Relaxed structures: Fm-3m RbCl(100) on Pnma SrGd2O4(001)

5 cells of RbCl(100) on 3 of SrGd2O4(001), with [031] along [100]; the film is strained by −0.1% and −3.0% in the plane and +0.5% along its normal. The learned potential PET-MAD placed the film on the substrate, for up to three pairs of terminations. DFT then relaxed up to 6 Å on each side of the interface, with the rest of the substrate held and the rest of the film rigid, and the same atoms of each slab alone.

The interface (30 Cl, 48 Gd, 96 O, 30 Rb and 24 Sr atoms), relaxed in r2SCAN+rVV10:
228
Lattice="0 10.0542 0 -10.3514 0 0 0 0 56" pbc="T T F"
O -9.487 5.298 7.188
O -6.037 5.298 7.188
O -2.586 5.298 7.188
O -7.763 2.175 7.817
O -4.312 2.175 7.817
O -0.862 2.175 7.817
Sr -9.488 7.497 7.947
Sr -6.038 7.497 7.947
Sr -2.587 7.497 7.947
Gd -7.762 4.376 8.113
Gd -4.312 4.376 8.113
Gd -0.862 4.376 8.113
Gd -9.488 0.983 8.313
Gd -6.038 0.983 8.313
Gd -2.587 0.983 8.313
O -7.764 9.358 8.409
O -4.313 9.358 8.409
O -0.863 9.358 8.409
O -7.763 6.479 9.431
O -4.313 6.479 9.431
O -0.862 6.479 9.431
O -9.489 3.813 9.798
O -6.039 3.813 9.798
O -2.589 3.813 9.798
O -9.489 0.709 10.448
O -6.038 0.709 10.448
O -2.588 0.709 10.448
Gd -7.763 9.222 10.834
Gd -4.313 9.222 10.834
Gd -0.862 9.222 10.834
Gd -9.489 5.779 10.879
Gd -6.038 5.779 10.879
Gd -2.588 5.779 10.879
Sr -7.764 2.591 11.214
Sr -4.314 2.591 11.214
Sr -0.863 2.591 11.214
O -9.489 7.955 11.642
O -6.038 7.955 11.642
O -2.588 7.955 11.642
O -7.763 5.135 12.079
O -4.313 5.135 12.079
O -0.863 5.135 12.079
O -7.763 0.107 12.877
O -4.313 0.107 12.877
O -0.863 0.107 12.877
O -9.489 2.873 13.322
O -6.038 2.873 13.322
O -2.588 2.873 13.322
Sr -7.763 7.541 13.683
Sr -4.313 7.541 13.683
Sr -0.863 7.541 13.683
Gd -9.489 0.748 14.125
Gd -6.038 0.748 14.125
Gd -2.588 0.748 14.125
Gd -7.763 4.195 14.147
Gd -4.313 4.195 14.147
Gd -0.863 4.195 14.147
O -9.489 5.755 14.522
O -6.038 5.755 14.522
O -2.588 5.755 14.522
O -9.489 8.743 15.257
O -6.038 8.743 15.257
O -2.588 8.743 15.257
O -7.763 1.311 15.689
O -4.313 1.311 15.689
O -0.863 1.311 15.689
O -7.763 4.299 16.424
O -4.313 4.299 16.424
O -0.863 4.299 16.424
Gd -9.489 5.859 16.799
Gd -6.038 5.859 16.799
Gd -2.588 5.859 16.799
Gd -7.763 9.307 16.821
Gd -4.313 9.307 16.821
Gd -0.863 9.307 16.821
Sr -9.489 2.513 17.263
Sr -6.038 2.513 17.263
Sr -2.588 2.513 17.263
O -7.763 7.181 17.624
O -4.313 7.181 17.624
O -0.863 7.181 17.624
O -9.489 9.947 18.07
O -6.038 9.947 18.07
O -2.588 9.947 18.07
O -9.489 4.92 18.867
O -6.038 4.92 18.867
O -2.588 4.92 18.867
O -7.763 2.154 19.312
O -4.313 2.154 19.312
O -0.863 2.154 19.312
Sr -9.489 7.54 19.673
Sr -6.038 7.54 19.673
Sr -2.588 7.54 19.673
Gd -9.489 0.832 20.137
Gd -6.038 0.832 20.137
Gd -2.588 0.832 20.137
Gd -7.763 4.28 20.115
Gd -4.313 4.28 20.115
Gd -0.863 4.28 20.115
O -7.763 9.326 20.512
O -4.313 9.326 20.512
O -0.863 9.326 20.512
O -7.763 6.338 21.247
O -4.313 6.338 21.247
O -0.863 6.338 21.247
O -9.489 3.716 21.68
O -6.038 3.716 21.68
O -2.588 3.716 21.68
O -9.489 0.728 22.414
O -6.038 0.728 22.414
O -2.588 0.728 22.414
Gd -9.489 5.775 22.811
Gd -6.038 5.775 22.811
Gd -2.588 5.775 22.811
Gd -7.763 9.222 22.79
Gd -4.313 9.222 22.79
Gd -0.863 9.222 22.79
Sr -7.763 2.514 23.254
Sr -4.313 2.514 23.254
Sr -0.863 2.514 23.254
O -9.489 7.9 23.614
O -6.038 7.9 23.614
O -2.588 7.9 23.614
O -7.763 5.135 24.06
O -4.313 5.135 24.06
O -0.863 5.135 24.06
O -0.862 0.133 24.818
O -7.761 0.155 24.798
O -4.305 0.156 24.801
O -9.498 2.907 25.273
O -6.02 2.927 25.291
O -2.587 2.929 25.288
Sr -7.74 7.567 25.658
Sr -4.314 7.577 25.728
Sr -0.883 7.572 25.653
Gd -6.035 0.755 26.047
Gd -9.477 0.754 26.052
Gd -2.591 0.763 26.055
Gd -7.764 4.166 26.116
Gd -0.869 4.189 26.144
Gd -4.296 4.196 26.16
O -9.496 5.789 26.42
O -6.028 5.737 26.576
O -2.59 5.768 26.592
O -6.036 8.829 27.148
O -9.474 8.755 27.156
O -2.594 8.816 27.166
O -7.761 1.424 27.539
O -0.851 1.46 27.542
O -4.304 1.43 27.574
O -7.853 4.307 28.433
O -0.821 4.362 28.529
O -4.261 4.271 28.597
Gd -9.482 6.052 28.569
Gd -6.055 5.857 28.78
Gd -2.589 6.004 28.828
Gd -7.762 9.332 28.808
Gd -4.317 9.395 28.832
Gd -0.833 9.376 28.76
Sr -6.049 2.45 29.041
Sr -9.507 2.487 29.092
Sr -2.509 2.451 29.113
O -7.731 7.155 29.32
O -4.388 7.205 29.296
O -0.829 7.225 29.305
O -9.467 0.226 29.822
O -2.549 0.198 29.817
O -6.086 0.227 29.867
Cl -6.582 4.234 31.479
Cl -0.629 2.612 31.792
Cl -2.583 6.154 32.038
Rb -5.61 7.602 32.022
Rb -7.637 1.024 32.244
Rb -1.402 9.385 32.228
Rb -9.784 5.501 32.255
Rb -3.689 3.326 32.66
Cl -8.682 8.262 32.739
Cl -4.455 0.371 32.806
Rb -2.49 6.367 35.541
Cl -7.714 1.335 35.626
Rb -0.462 2.276 35.59
Cl -9.762 5.27 35.568
Cl -5.583 7.256 35.608
Rb -6.671 4.313 35.68
Cl -1.44 9.341 35.684
Rb -4.593 0.237 35.835
Cl -3.553 3.34 35.773
Rb -8.679 8.32 35.8
Cl -4.574 0.281 38.975
Rb -7.68 1.287 38.975
Cl -0.434 2.292 38.975
Rb -3.539 3.298 38.975
Cl -6.644 4.303 38.975
Rb -9.75 5.309 38.975
Cl -2.504 6.314 38.975
Rb -5.609 7.319 38.975
Cl -8.715 8.325 38.975
Rb -1.469 9.33 38.975
Rb -4.574 0.281 42.27
Cl -7.68 1.287 42.27
Rb -0.434 2.292 42.27
Cl -3.539 3.298 42.27
Rb -6.644 4.303 42.27
Cl -9.75 5.309 42.27
Rb -2.504 6.314 42.27
Cl -5.609 7.319 42.27
Rb -8.715 8.325 42.27
Cl -1.469 9.33 42.27
Cl -4.568 0.287 45.575
Rb -7.669 1.291 45.564
Cl -0.427 2.298 45.575
Rb -3.528 3.302 45.564
Cl -6.638 4.309 45.575
Rb -9.739 5.313 45.564
Cl -2.498 6.32 45.575
Rb -5.599 7.324 45.564
Cl -8.709 8.331 45.575
Rb -1.458 9.334 45.564
Rb -4.571 0.281 48.834
Cl -7.678 1.288 48.837
Rb -0.431 2.292 48.834
Cl -3.538 3.298 48.837
Rb -6.642 4.303 48.834
Cl -9.748 5.309 48.837
Rb -2.501 6.313 48.834
Cl -5.608 7.32 48.837
Rb -8.712 8.324 48.834
Cl -1.467 9.331 48.837

The strained slab of Fm-3m RbCl(100) alone (30 Cl and 30 Rb atoms), relaxed in r2SCAN+rVV10:
60
Lattice="0 10.0542 0 -10.3514 0 0 0 0 30.24" pbc="T T F"
Cl -4.548 0.266 6.909
Rb -7.651 1.274 6.915
Cl -0.408 2.284 6.913
Rb -3.511 3.278 6.938
Cl -6.62 4.289 6.915
Rb -9.725 5.294 6.907
Cl -2.478 6.295 6.905
Rb -5.58 7.301 6.913
Cl -8.687 8.31 6.904
Rb -1.441 9.316 6.917
Rb -4.539 0.253 10.184
Cl -7.647 1.263 10.173
Rb -0.397 2.268 10.182
Cl -3.509 3.273 10.18
Rb -6.613 4.278 10.176
Cl -9.719 5.285 10.168
Rb -2.471 6.29 10.175
Cl -5.578 7.292 10.171
Rb -8.68 8.3 10.18
Cl -1.437 9.308 10.175
Cl -4.545 0.258 13.475
Rb -7.651 1.263 13.475
Cl -0.405 2.268 13.475
Rb -3.51 3.274 13.475
Cl -6.616 4.279 13.475
Rb -9.721 5.285 13.475
Cl -2.475 6.29 13.475
Rb -5.58 7.296 13.475
Cl -8.686 8.301 13.475
Rb -1.44 9.306 13.475
Rb -4.545 0.258 16.77
Cl -7.651 1.263 16.77
Rb -0.405 2.268 16.77
Cl -3.51 3.274 16.77
Rb -6.616 4.279 16.77
Cl -9.721 5.285 16.77
Rb -2.475 6.29 16.77
Cl -5.58 7.296 16.77
Rb -8.686 8.301 16.77
Cl -1.44 9.306 16.77
Cl -4.539 0.263 20.075
Rb -7.64 1.267 20.064
Cl -0.399 2.274 20.075
Rb -3.5 3.278 20.064
Cl -6.609 4.285 20.075
Rb -9.71 5.289 20.064
Cl -2.469 6.296 20.075
Rb -5.57 7.3 20.064
Cl -8.68 8.307 20.075
Rb -1.429 9.31 20.064
Rb -4.543 0.257 23.334
Cl -7.649 1.264 23.337
Rb -0.402 2.268 23.334
Cl -3.509 3.274 23.337
Rb -6.613 4.279 23.334
Cl -9.72 5.285 23.337
Rb -2.472 6.29 23.334
Cl -5.579 7.296 23.337
Rb -8.683 8.3 23.334
Cl -1.438 9.307 23.337
